Relaxed structures from a DFT study of Nb on Mo's site in free-standing monolayer MoSSe (Janus 2H)

They can include metastable forms and reference structures, such as a clean host or a free molecule. Learned potentials proposed many of the starting structures, and made any amorphous part.

A slab (Mo35NbS36Se36, charge +2, net moment 1 μB), relaxed in HSE06:
108
Lattice="19.289 0 0 -9.6445 16.7047 0 0 0 19" pbc="T T F"
Se 0.001 1.894 7.947
Se 3.21 1.855 7.933
Se 6.428 1.859 7.886
Se 9.645 1.861 7.878
Se 12.861 1.859 7.885
Se 16.081 1.855 7.932
Se 4.826 4.638 7.894
Se 8.04 4.639 7.883
Se 11.25 4.639 7.882
Se 14.464 4.638 7.892
Se -1.611 4.659 7.888
Se 1.613 4.659 7.889
Se -3.221 7.425 7.879
Se 0.001 7.428 7.883
Se 3.222 7.425 7.88
Se 6.431 7.42 7.877
Se 9.645 7.423 7.882
Se 12.859 7.421 7.876
Se -4.822 10.205 7.875
Se -1.605 10.206 7.868
Se 1.607 10.205 7.868
Se 4.823 10.205 7.876
Se 8.041 10.204 7.888
Se 11.249 10.204 7.887
Se -6.425 12.98 7.893
Se -3.213 12.986 7.875
Se 0 12.992 7.867
Se 3.214 12.986 7.875
Se 6.426 12.98 7.893
Se 9.645 12.995 7.9
Se -8.001 15.759 7.918
Se -4.799 15.771 7.883
Se -1.601 15.777 7.876
Se 1.602 15.777 7.876
Se 4.8 15.771 7.882
Se 8.002 15.759 7.917
Mo 6.445 0.001 9.569
Mo 9.645 0.004 9.561
Mo 12.845 0.001 9.568
Mo 4.833 2.787 9.586
Mo 8.037 2.781 9.568
Mo 11.252 2.78 9.567
Mo 14.457 2.787 9.585
Mo -1.621 2.859 9.615
Mo 1.622 2.858 9.615
Mo -3.217 5.577 9.574
Mo 0 5.579 9.576
Mo 3.218 5.578 9.575
Mo 6.437 5.572 9.569
Mo 9.645 5.57 9.566
Mo 12.853 5.572 9.568
Mo 8.03 8.344 9.567
Mo 11.26 8.343 9.566
Mo -4.826 8.356 9.563
Mo -1.613 8.358 9.561
Mo 1.614 8.358 9.561
Mo 4.827 8.355 9.564
Mo -3.207 11.128 9.558
Mo 0.001 11.138 9.553
Mo 3.207 11.128 9.558
Mo 6.425 11.121 9.57
Mo 9.645 11.141 9.577
Mo 12.865 11.121 9.569
Mo -4.809 13.917 9.569
Mo -1.604 13.914 9.557
Mo 1.605 13.914 9.557
Mo 4.811 13.917 9.569
Mo 8.025 13.886 9.592
Mo 11.265 13.886 9.593
Mo -6.364 16.671 9.605
Mo 6.365 16.671 9.604
Nb 9.645 16.673 9.663
S 0 1.922 11.131
S 3.228 1.859 11.1
S 6.446 1.854 11.095
S 9.645 1.855 11.084
S 12.845 1.854 11.094
S 16.061 1.859 11.099
S 8.043 4.639 11.086
S 11.247 4.639 11.085
S -1.616 4.697 11.117
S 1.616 4.697 11.117
S 4.834 4.653 11.094
S 14.456 4.653 11.092
S -3.22 7.438 11.084
S 0 7.446 11.082
S 3.221 7.438 11.085
S 6.428 7.424 11.088
S 9.645 7.424 11.084
S 12.862 7.424 11.087
S -4.812 10.204 11.083
S -1.601 10.21 11.077
S 1.602 10.21 11.078
S 4.813 10.205 11.084
S 8.036 10.196 11.087
S 11.255 10.196 11.086
S -6.403 12.964 11.095
S -3.201 12.98 11.079
S 0 12.989 11.075
S 3.202 12.981 11.079
S 6.404 12.964 11.095
S 9.645 12.973 11.11
S -7.96 15.733 11.133
S 7.961 15.733 11.133
S -4.767 15.755 11.106
S -1.593 15.768 11.079
S 1.594 15.768 11.079
S 4.768 15.756 11.105

A slab (Mo35NbS36Se36, charge -1), relaxed in r2SCAN+rVV10:
108
Lattice="19.4219 0 0 -9.7109 16.8198 0 0 0 19" pbc="T T F"
Se 0 1.901 7.873
Se 3.235 1.867 7.893
Se 6.474 1.867 7.888
Se 9.711 1.868 7.888
Se 12.949 1.867 7.89
Se 16.188 1.867 7.895
Se -1.621 4.681 7.888
Se 1.62 4.681 7.888
Se 4.854 4.671 7.888
Se 8.092 4.671 7.888
Se 11.33 4.671 7.889
Se 14.568 4.672 7.889
Se -3.237 7.479 7.885
Se 0 7.479 7.885
Se 3.236 7.478 7.885
Se 6.473 7.475 7.887
Se 9.711 7.476 7.888
Se 12.948 7.476 7.888
Se -4.852 10.277 7.885
Se -1.617 10.279 7.884
Se 1.618 10.279 7.884
Se 4.852 10.277 7.885
Se 8.091 10.279 7.889
Se 11.33 10.28 7.889
Se -6.467 13.076 7.888
Se -3.234 13.08 7.886
Se 0.001 13.08 7.885
Se 3.234 13.08 7.886
Se 6.467 13.075 7.889
Se 9.711 13.085 7.893
Se -8.065 15.87 7.873
Se -4.846 15.882 7.888
Se -1.615 15.882 7.886
Se 1.617 15.883 7.886
Se 4.847 15.883 7.89
Se 8.065 15.869 7.875
Nb 0.001 0 9.596
Mo -1.624 2.824 9.581
Mo 1.626 2.823 9.58
Mo 4.857 2.804 9.578
Mo 8.093 2.802 9.577
Mo 11.329 2.802 9.578
Mo 14.565 2.804 9.58
Mo -3.238 5.616 9.578
Mo 0 5.617 9.578
Mo 3.237 5.615 9.577
Mo 6.473 5.607 9.577
Mo 9.711 5.606 9.577
Mo 12.948 5.607 9.578
Mo -4.853 8.411 9.576
Mo -1.618 8.414 9.576
Mo 1.617 8.414 9.576
Mo 4.852 8.411 9.576
Mo 8.091 8.409 9.577
Mo 11.33 8.41 9.577
Mo -6.466 11.208 9.578
Mo -3.233 11.211 9.576
Mo 0 11.213 9.575
Mo 3.233 11.211 9.576
Mo 6.465 11.207 9.578
Mo 9.71 11.212 9.578
Mo -8.079 14 9.58
Mo -4.846 14.011 9.578
Mo -1.615 14.013 9.576
Mo 1.616 14.013 9.576
Mo 4.847 14.011 9.579
Mo 8.08 14 9.581
Mo -6.452 16.815 9.58
Mo -3.228 16.815 9.578
Mo 0 16.816 9.577
Mo 3.229 16.815 9.579
Mo 6.454 16.815 9.582
S 0.001 1.916 11.126
S 3.239 1.869 11.097
S 6.476 1.866 11.099
S 9.711 1.867 11.1
S 12.946 1.867 11.1
S 16.185 1.869 11.098
S -1.622 4.688 11.103
S 1.621 4.687 11.103
S 4.854 4.674 11.099
S 8.092 4.672 11.099
S 11.329 4.672 11.1
S 14.567 4.675 11.1
S -3.236 7.482 11.101
S 0 7.483 11.101
S 3.235 7.481 11.1
S 6.472 7.476 11.098
S 9.711 7.476 11.099
S 12.949 7.477 11.099
S -4.85 10.277 11.101
S -1.616 10.28 11.1
S 1.616 10.279 11.099
S 4.849 10.276 11.101
S 8.09 10.278 11.099
S 11.331 10.278 11.099
S -6.462 13.071 11.103
S -3.23 13.077 11.101
S 0.001 13.079 11.1
S 3.231 13.078 11.101
S 6.462 13.071 11.103
S 9.711 13.08 11.098
S -8.05 15.861 11.125
S -4.84 15.88 11.103
S -1.613 15.881 11.101
S 1.614 15.88 11.101
S 4.841 15.88 11.105
S 8.053 15.861 11.127

A slab (Mo35NbS36Se36, charge -1), relaxed in HSE06:
108
Lattice="19.289 0 0 -9.6445 16.7047 0 0 0 19" pbc="T T F"
Se 0.001 1.89 7.88
Se 3.214 1.855 7.903
Se 6.43 1.855 7.897
Se 9.645 1.855 7.897
Se 12.86 1.855 7.897
Se 16.077 1.855 7.902
Se -1.61 4.65 7.897
Se 1.61 4.649 7.897
Se 4.821 4.64 7.897
Se 8.037 4.64 7.897
Se 11.252 4.64 7.897
Se 14.468 4.641 7.897
Se -3.214 7.428 7.895
Se 0 7.428 7.896
Se 3.214 7.427 7.895
Se 6.429 7.424 7.897
Se 9.644 7.425 7.897
Se 12.86 7.425 7.897
Se -4.819 10.207 7.895
Se -1.606 10.209 7.895
Se 1.606 10.209 7.895
Se 4.819 10.207 7.895
Se 8.036 10.209 7.898
Se 11.253 10.209 7.898
Se -6.422 12.986 7.897
Se -3.211 12.991 7.896
Se 0 12.991 7.895
Se 3.212 12.99 7.896
Se 6.423 12.986 7.897
Se 9.645 12.995 7.902
Se -8.007 15.76 7.881
Se -4.812 15.774 7.896
Se -1.604 15.774 7.895
Se 1.605 15.774 7.895
Se 4.813 15.774 7.897
Se 8.008 15.759 7.88
Nb 0.001 0 9.595
Mo -1.615 2.805 9.58
Mo 1.617 2.804 9.58
Mo 4.825 2.785 9.579
Mo 8.038 2.783 9.578
Mo 11.251 2.784 9.578
Mo 14.465 2.786 9.578
Mo -3.216 5.578 9.578
Mo 0 5.578 9.579
Mo 3.216 5.577 9.579
Mo 6.43 5.569 9.578
Mo 9.645 5.568 9.578
Mo 12.859 5.569 9.578
Mo -4.82 8.354 9.578
Mo -1.607 8.357 9.578
Mo 1.607 8.356 9.578
Mo 4.82 8.353 9.578
Mo 8.036 8.352 9.578
Mo 11.253 8.352 9.578
Mo -6.422 11.131 9.579
Mo -3.211 11.135 9.578
Mo 0 11.136 9.578
Mo 3.211 11.135 9.578
Mo 6.422 11.13 9.579
Mo 9.644 11.134 9.579
Mo -8.023 13.903 9.58
Mo -4.813 13.915 9.579
Mo -1.604 13.918 9.578
Mo 1.604 13.918 9.578
Mo 4.813 13.915 9.579
Mo 8.024 13.903 9.58
Mo -6.406 16.701 9.58
Mo -3.205 16.701 9.579
Mo 0 16.702 9.578
Mo 3.206 16.7 9.579
Mo 6.408 16.701 9.58
S 0 1.905 11.12
S 3.217 1.857 11.09
S 6.432 1.854 11.093
S 9.645 1.854 11.093
S 12.858 1.855 11.092
S 16.073 1.857 11.089
S 4.822 4.642 11.093
S 8.037 4.64 11.093
S 11.252 4.64 11.093
S 14.467 4.643 11.093
S -1.611 4.655 11.096
S 1.611 4.655 11.097
S -3.214 7.43 11.095
S 0 7.431 11.095
S 3.214 7.43 11.095
S 6.428 7.425 11.093
S 9.645 7.424 11.093
S 12.861 7.425 11.093
S -4.817 10.207 11.095
S -1.605 10.21 11.095
S 1.606 10.209 11.095
S 4.817 10.206 11.095
S 8.035 10.208 11.093
S 11.254 10.208 11.093
S -6.418 12.982 11.096
S -3.209 12.989 11.095
S 0 12.99 11.095
S 3.209 12.989 11.095
S 6.419 12.982 11.096
S 9.645 12.991 11.09
S -7.994 15.752 11.119
S -4.807 15.772 11.097
S -1.603 15.773 11.095
S 1.603 15.773 11.095
S 4.808 15.772 11.097
S 7.995 15.752 11.12

A slab (Mo35NbS36Se36, charge -2, net moment 1 μB), relaxed in r2SCAN+rVV10:
108
Lattice="19.4219 0 0 -9.7109 16.8198 0 0 0 19" pbc="T T F"
Se 0.002 1.901 7.876
Se 3.236 1.867 7.897
Se 6.474 1.867 7.895
Se 9.711 1.869 7.893
Se 12.949 1.869 7.892
Se 16.19 1.868 7.894
Se -1.619 4.681 7.892
Se 1.621 4.681 7.893
Se 4.854 4.671 7.895
Se 8.091 4.671 7.894
Se 11.329 4.672 7.893
Se 14.568 4.673 7.893
Se -3.237 7.478 7.89
Se 0 7.479 7.892
Se 3.237 7.478 7.892
Se 6.473 7.475 7.894
Se 9.71 7.476 7.893
Se 12.947 7.476 7.892
Se -4.853 10.278 7.891
Se -1.618 10.279 7.891
Se 1.618 10.279 7.891
Se 4.853 10.277 7.891
Se 8.092 10.279 7.893
Se 11.33 10.28 7.894
Se -6.466 13.077 7.893
Se -3.233 13.08 7.893
Se 0 13.081 7.891
Se 3.235 13.08 7.89
Se 6.468 13.076 7.89
Se 9.713 13.086 7.893
Se -8.061 15.869 7.876
Se -4.844 15.883 7.893
Se -1.615 15.884 7.892
Se 1.617 15.884 7.89
Se 4.849 15.883 7.89
Se 8.067 15.87 7.875
Nb 0.003 0 9.595
Mo 16.167 -0.002 9.58
Mo -1.625 2.822 9.582
Mo 1.628 2.821 9.583
Mo 4.856 2.802 9.581
Mo 8.093 2.803 9.583
Mo 11.33 2.803 9.581
Mo 14.569 2.803 9.578
Mo -3.235 5.615 9.581
Mo 0.001 5.615 9.58
Mo 3.236 5.614 9.583
Mo 6.473 5.607 9.583
Mo 9.711 5.606 9.58
Mo 12.948 5.607 9.58
Mo -4.854 8.411 9.578
Mo -1.618 8.412 9.58
Mo 1.618 8.412 9.581
Mo 4.853 8.411 9.579
Mo 8.091 8.41 9.581
Mo 11.33 8.41 9.581
Mo -6.467 11.21 9.581
Mo -3.235 11.212 9.581
Mo 0 11.213 9.578
Mo 3.235 11.212 9.58
Mo 6.467 11.21 9.581
Mo 9.71 11.216 9.579
Mo -8.08 14 9.582
Mo -4.847 14.012 9.581
Mo -1.615 14.014 9.581
Mo 1.617 14.015 9.58
Mo 4.849 14.013 9.578
Mo 8.082 14 9.58
Mo -6.451 16.817 9.583
Mo -3.228 16.815 9.583
Mo 0.002 16.818 9.579
Mo 3.232 16.816 9.58
S 0.001 1.913 11.125
S 3.239 1.869 11.099
S 6.475 1.868 11.101
S 9.712 1.866 11.1
S 12.95 1.868 11.098
S 16.185 1.869 11.097
S -1.62 4.687 11.104
S 1.62 4.686 11.104
S 4.854 4.672 11.101
S 8.093 4.672 11.101
S 11.329 4.673 11.1
S 14.568 4.672 11.098
S -3.238 7.481 11.101
S 0 7.48 11.102
S 3.237 7.481 11.102
S 6.471 7.477 11.1
S 9.711 7.475 11.1
S 12.95 7.477 11.099
S -4.852 10.275 11.101
S -1.616 10.28 11.1
S 1.616 10.281 11.101
S 4.851 10.276 11.101
S 8.091 10.28 11.099
S 11.329 10.28 11.098
S -6.462 13.074 11.104
S -3.232 13.079 11.102
S 0.002 13.079 11.1
S 3.234 13.08 11.1
S 6.463 13.074 11.102
S 9.711 13.082 11.099
S -8.051 15.862 11.124
S -4.84 15.88 11.105
S -1.611 15.883 11.102
S 1.616 15.883 11.1
S 4.844 15.88 11.102
S 8.056 15.863 11.123

A slab (Mo35NbS36Se36, charge +1, net moment 2 μB), relaxed in rev-vdW-DF2:
108
Lattice="19.416 0 0 -9.708 16.8147 0 0 0 19" pbc="T T F"
Se 0 1.901 7.9
Se 3.23 1.867 7.896
Se 6.473 1.871 7.87
Se 9.708 1.869 7.862
Se 12.943 1.871 7.871
Se 16.186 1.867 7.896
Se -1.623 4.686 7.875
Se 1.624 4.686 7.874
Se 4.856 4.668 7.872
Se 8.09 4.672 7.865
Se 11.327 4.672 7.865
Se 14.561 4.668 7.872
Se -3.238 7.477 7.862
Se 0 7.477 7.863
Se 3.238 7.477 7.862
Se 6.475 7.473 7.863
Se 9.708 7.471 7.863
Se 12.941 7.473 7.863
Se -4.852 10.271 7.86
Se -1.618 10.276 7.857
Se 1.618 10.276 7.857
Se 4.852 10.271 7.86
Se 8.09 10.274 7.87
Se 11.326 10.274 7.87
Se -6.468 13.069 7.879
Se -3.231 13.075 7.861
Se 0 13.076 7.856
Se 3.231 13.075 7.861
Se 6.468 13.069 7.88
Se 9.708 13.077 7.888
Se -8.059 15.865 7.888
Se -4.839 15.875 7.874
Se -1.615 15.881 7.862
Se 1.615 15.881 7.862
Se 4.838 15.875 7.875
Se 8.059 15.865 7.887
Mo 6.484 0.002 9.577
Mo 9.708 -0.002 9.57
Mo 12.931 0.002 9.577
Mo -1.625 2.847 9.603
Mo 1.626 2.847 9.603
Mo 4.857 2.8 9.585
Mo 8.095 2.803 9.573
Mo 11.321 2.803 9.574
Mo 14.559 2.8 9.586
Mo -3.244 5.619 9.578
Mo 0 5.617 9.58
Mo 3.245 5.619 9.578
Mo 6.473 5.609 9.574
Mo 9.708 5.604 9.572
Mo 12.943 5.609 9.574
Mo -4.853 8.406 9.571
Mo -1.617 8.414 9.569
Mo 1.618 8.414 9.569
Mo 4.853 8.406 9.57
Mo 8.093 8.405 9.573
Mo 11.324 8.404 9.573
Mo -6.46 11.196 9.577
Mo -3.234 11.207 9.568
Mo 0 11.208 9.565
Mo 3.234 11.207 9.568
Mo 6.46 11.196 9.577
Mo 9.708 11.201 9.583
Mo -8.079 13.992 9.598
Mo -4.839 14.001 9.579
Mo -1.611 14.009 9.568
Mo 1.611 14.009 9.568
Mo 4.838 14.001 9.58
Mo 8.08 13.992 9.598
Mo -6.43 16.803 9.6
Mo 6.431 16.802 9.601
Nb 9.707 16.795 9.642
S 0 1.93 11.137
S 3.244 1.874 11.119
S 6.485 1.87 11.112
S 9.708 1.866 11.108
S 12.931 1.87 11.113
S 16.173 1.873 11.12
S -1.628 4.714 11.122
S 1.629 4.713 11.123
S 4.861 4.677 11.112
S 8.091 4.673 11.107
S 11.325 4.673 11.108
S 14.555 4.677 11.112
S -3.235 7.487 11.109
S 0 7.489 11.108
S 3.236 7.487 11.109
S 6.474 7.475 11.107
S 9.708 7.469 11.109
S 12.943 7.475 11.108
S -4.843 10.267 11.11
S -1.616 10.279 11.103
S 1.616 10.278 11.103
S 4.843 10.267 11.109
S 8.083 10.267 11.111
S 11.333 10.267 11.111
S -6.45 13.055 11.115
S -3.22 13.069 11.108
S -0.001 13.071 11.104
S 3.219 13.069 11.109
S 6.45 13.054 11.115
S 9.708 13.058 11.123
S -8.027 15.849 11.144
S 8.027 15.849 11.144
S -4.815 15.865 11.119
S -1.609 15.875 11.107
S 1.608 15.875 11.107
S 4.815 15.864 11.119

A slab (Mo35NbS36Se36, net moment 1 μB), relaxed in rev-vdW-DF2:
108
Lattice="19.416 0 0 -9.708 16.8147 0 0 0 19" pbc="T T F"
Se 0 1.903 7.899
Se 3.232 1.866 7.897
Se 6.471 1.869 7.874
Se 9.708 1.87 7.865
Se 12.946 1.87 7.872
Se 16.186 1.865 7.899
Se -1.621 4.685 7.88
Se 1.623 4.682 7.882
Se 4.854 4.669 7.874
Se 8.09 4.671 7.866
Se 11.326 4.671 7.866
Se 14.562 4.669 7.873
Se -3.238 7.477 7.863
Se 0.001 7.478 7.863
Se 3.238 7.476 7.863
Se 6.474 7.471 7.865
Se 9.708 7.473 7.865
Se 12.942 7.472 7.864
Se -4.852 10.272 7.862
Se -1.617 10.275 7.857
Se 1.618 10.275 7.857
Se 4.852 10.271 7.861
Se 8.092 10.276 7.872
Se 11.325 10.276 7.872
Se -6.463 13.069 7.879
Se -3.231 13.075 7.862
Se 0 13.077 7.856
Se 3.232 13.075 7.862
Se 6.465 13.068 7.879
Se 9.709 13.083 7.894
Se -8.057 15.863 7.893
Se -4.841 15.878 7.88
Se -1.614 15.881 7.862
Se 1.614 15.881 7.862
Se 4.84 15.877 7.878
Se 8.06 15.864 7.897
Mo 9.708 -0.002 9.57
Mo 12.928 -0.002 9.577
Mo -1.626 2.841 9.606
Mo 1.627 2.834 9.605
Mo 4.858 2.804 9.588
Mo 8.093 2.804 9.574
Mo 11.324 2.803 9.574
Mo 14.56 2.804 9.587
Mo -3.243 5.62 9.579
Mo 0.001 5.624 9.582
Mo 3.243 5.62 9.58
Mo 6.474 5.606 9.575
Mo 9.708 5.605 9.572
Mo 12.942 5.607 9.574
Mo -4.853 8.408 9.57
Mo -1.617 8.414 9.569
Mo 1.619 8.413 9.569
Mo 4.853 8.408 9.57
Mo 8.09 8.405 9.573
Mo 11.326 8.404 9.573
Mo -6.461 11.197 9.577
Mo -3.23 11.206 9.568
Mo 0.001 11.209 9.564
Mo 3.231 11.206 9.567
Mo 6.462 11.197 9.577
Mo 9.708 11.206 9.585
Mo -8.068 13.985 9.602
Mo -4.837 14.002 9.581
Mo -1.612 14.009 9.568
Mo 1.613 14.009 9.567
Mo 4.838 14.001 9.579
Mo 8.068 13.989 9.602
Nb -9.699 16.808 9.646
Mo -6.436 16.809 9.604
Mo -3.219 16.812 9.579
Mo 6.433 16.803 9.605
S -0.001 1.937 11.141
S 3.249 1.874 11.124
S 6.483 1.868 11.112
S 9.708 1.867 11.106
S 12.933 1.868 11.111
S 16.17 1.873 11.121
S -1.626 4.713 11.119
S 1.627 4.709 11.12
S 4.86 4.68 11.113
S 8.093 4.672 11.107
S 11.324 4.672 11.107
S 14.556 4.68 11.112
S -3.237 7.487 11.107
S 0.001 7.493 11.109
S 3.237 7.487 11.108
S 6.472 7.474 11.106
S 9.708 7.471 11.107
S 12.945 7.474 11.106
S -4.843 10.269 11.107
S -1.613 10.278 11.102
S 1.615 10.278 11.101
S 4.843 10.269 11.107
S 8.085 10.267 11.11
S 11.331 10.267 11.11
S -6.443 13.052 11.117
S -3.219 13.068 11.107
S 0.001 13.073 11.101
S 3.22 13.068 11.107
S 6.444 13.051 11.117
S 9.709 13.064 11.121
S -8.027 15.844 11.144
S 8.029 15.846 11.14
S -4.816 15.868 11.118
S -1.606 15.874 11.107
S 1.606 15.874 11.106
S 4.813 15.866 11.117

A slab (Mo35NbS36Se36, charge -1), relaxed in rev-vdW-DF2:
108
Lattice="19.416 0 0 -9.708 16.8147 0 0 0 19" pbc="T T F"
Se 0.001 1.9 7.859
Se 3.233 1.866 7.881
Se 6.472 1.866 7.877
Se 9.709 1.867 7.877
Se 12.946 1.867 7.878
Se 16.184 1.866 7.883
Se -1.62 4.68 7.876
Se 1.619 4.68 7.875
Se 4.852 4.67 7.876
Se 8.09 4.67 7.877
Se 11.327 4.67 7.877
Se 14.564 4.671 7.878
Se -3.235 7.477 7.874
Se 0 7.478 7.874
Se 3.235 7.476 7.874
Se 6.471 7.474 7.876
Se 9.708 7.474 7.877
Se 12.945 7.474 7.876
Se -4.85 10.275 7.874
Se -1.616 10.277 7.873
Se 1.617 10.277 7.873
Se 4.85 10.275 7.874
Se 8.089 10.277 7.877
Se 11.326 10.277 7.877
Se -6.465 13.072 7.875
Se -3.232 13.076 7.874
Se 0.001 13.077 7.874
Se 3.233 13.076 7.875
Se 6.465 13.072 7.876
Se 9.708 13.083 7.88
Se -8.063 15.865 7.86
Se -4.845 15.877 7.875
Se -1.614 15.878 7.874
Se 1.616 15.878 7.875
Se 4.846 15.878 7.877
Se 8.063 15.865 7.861
Nb 0.001 0.001 9.598
Mo -1.622 2.823 9.584
Mo 1.624 2.822 9.583
Mo 4.856 2.803 9.582
Mo 8.091 2.801 9.582
Mo 11.326 2.801 9.583
Mo 14.561 2.803 9.584
Mo -3.236 5.615 9.582
Mo 0 5.616 9.582
Mo 3.236 5.614 9.582
Mo 6.471 5.606 9.582
Mo 9.708 5.605 9.583
Mo 12.945 5.606 9.583
Mo -4.851 8.41 9.581
Mo -1.617 8.412 9.581
Mo 1.617 8.412 9.581
Mo 4.851 8.409 9.581
Mo 8.089 8.407 9.582
Mo 11.327 8.408 9.582
Mo -6.464 11.205 9.582
Mo -3.232 11.208 9.581
Mo 0 11.21 9.581
Mo 3.232 11.208 9.581
Mo 6.463 11.205 9.582
Mo 9.707 11.21 9.582
Mo -8.075 13.998 9.583
Mo -4.844 14.007 9.582
Mo -1.614 14.009 9.581
Mo 1.615 14.009 9.581
Mo 4.845 14.007 9.583
Mo 8.076 13.997 9.584
Mo -6.451 16.809 9.583
Mo -3.227 16.81 9.582
Mo 0 16.811 9.582
Mo 3.228 16.81 9.584
Mo 6.452 16.809 9.585
S 0.001 1.916 11.14
S 3.236 1.868 11.11
S 6.473 1.866 11.114
S 9.708 1.866 11.115
S 12.943 1.866 11.115
S 16.182 1.868 11.112
S -1.62 4.687 11.118
S 1.62 4.686 11.117
S 4.852 4.672 11.114
S 8.089 4.67 11.115
S 11.326 4.671 11.115
S 14.564 4.673 11.115
S -3.234 7.48 11.116
S 0 7.481 11.116
S 3.234 7.479 11.116
S 6.47 7.474 11.114
S 9.708 7.474 11.115
S 12.946 7.475 11.115
S -4.849 10.274 11.116
S -1.616 10.277 11.116
S 1.616 10.277 11.116
S 4.848 10.274 11.116
S 8.087 10.276 11.114
S 11.328 10.277 11.114
S -6.46 13.069 11.118
S -3.229 13.074 11.117
S 0.001 13.075 11.116
S 3.23 13.074 11.117
S 6.46 13.068 11.118
S 9.708 13.079 11.112
S -8.048 15.857 11.139
S -4.839 15.875 11.118
S -1.613 15.876 11.117
S 1.614 15.876 11.117
S 4.841 15.875 11.12
S 8.052 15.857 11.141
